Relaxed structures: P-3m1 AgScSe2(0001) on Cmcm Ta3N5(001)

6 cells of AgScSe2(0001) on 4 of Ta3N5(001), with [2-1-10] along [100]; the film is strained by +1.5% and −0.3% in the plane and −0.2% along its normal. The learned potential PET-MAD placed the film on the substrate, for up to three pairs of terminations. DFT then relaxed up to 6 Å on each side of the interface, with the rest of the substrate held and the rest of the film rigid, and the same atoms of each slab alone.

The strained slab of P-3m1 AgScSe2(0001) alone (24 Ag, 24 Sc and 48 Se atoms), relaxed in r2SCAN+rVV10:
96
Lattice="3.874 0 0 0 20.4808 0 0 0 38.4" pbc="T T F"
Ag 1.064 13.104 6.497
Ag 1.059 19.933 6.504
Ag 2.997 5.288 6.885
Se 1.061 3.84 7.738
Se 2.999 7.617 7.798
Se 3 14.334 7.822
Se 1.061 17.676 7.822
Se 2.997 0.652 7.855
Se 1.062 10.877 7.858
Sc 1.062 6.403 9.265
Sc 2.999 9.794 9.342
Sc 2.999 16.591 9.301
Sc 2.998 2.917 9.372
Sc 1.062 13.121 9.421
Sc 1.061 19.908 9.425
Se 2.999 5.201 10.815
Se 1.061 1.761 10.877
Se 1.062 8.6 10.872
Se 2.999 12.015 10.938
Se 1.062 15.435 10.85
Se 2.998 18.814 10.931
Ag 3.001 2.897 12.624
Ag 1.064 6.31 12.624
Ag 3.001 9.724 12.624
Ag 1.064 13.137 12.624
Ag 3.001 16.551 12.624
Ag 1.064 19.964 12.624
Se 3 0.625 14.381
Se 1.063 4.038 14.381
Se 3 7.452 14.381
Se 1.063 10.865 14.381
Se 3 14.279 14.381
Se 1.063 17.692 14.381
Sc 2.999 2.898 15.912
Sc 1.062 6.311 15.912
Sc 2.999 9.725 15.912
Sc 1.062 13.139 15.912
Sc 2.999 16.552 15.912
Sc 1.062 19.965 15.912
Se 1.062 1.756 17.445
Se 2.999 5.17 17.445
Se 1.062 8.583 17.445
Se 2.999 11.997 17.445
Se 1.062 15.41 17.445
Se 2.999 18.824 17.445
Ag 3.001 2.897 19.2
Ag 1.064 6.31 19.2
Ag 3.001 9.724 19.2
Ag 1.064 13.137 19.2
Ag 3.001 16.551 19.2
Ag 1.064 19.964 19.2
Se 3 0.625 20.957
Se 1.063 4.038 20.957
Se 3 7.452 20.957
Se 1.063 10.865 20.957
Se 3 14.279 20.957
Se 1.063 17.692 20.957
Sc 2.999 2.898 22.488
Sc 1.062 6.311 22.488
Sc 2.999 9.725 22.488
Sc 1.062 13.139 22.488
Sc 2.999 16.552 22.488
Sc 1.062 19.965 22.488
Se 1.062 1.756 24.021
Se 2.999 5.17 24.021
Se 1.062 8.583 24.021
Se 2.999 11.997 24.021
Se 1.062 15.41 24.021
Se 2.999 18.824 24.021
Ag 3.001 2.897 25.776
Ag 1.064 6.31 25.776
Ag 3.001 9.724 25.776
Ag 1.064 13.137 25.776
Ag 3.001 16.551 25.776
Ag 1.064 19.964 25.776
Se 1.063 4.034 27.493
Se 1.063 10.861 27.493
Se 1.063 17.687 27.493
Se 3.001 0.61 27.572
Se 3.001 7.437 27.572
Se 3.001 14.264 27.572
Sc 2.998 2.928 28.993
Sc 2.998 9.755 28.993
Sc 2.998 16.582 28.993
Sc 1.062 6.246 29.096
Sc 1.062 13.073 29.096
Sc 1.062 19.9 29.096
Se 1.063 1.702 30.583
Se 3 5.191 30.587
Se 1.063 8.53 30.583
Se 3 12.018 30.587
Se 1.063 15.356 30.583
Se 3 18.845 30.587
Ag 3.001 2.922 31.898
Ag 3.001 9.748 31.898
Ag 3.001 16.575 31.898
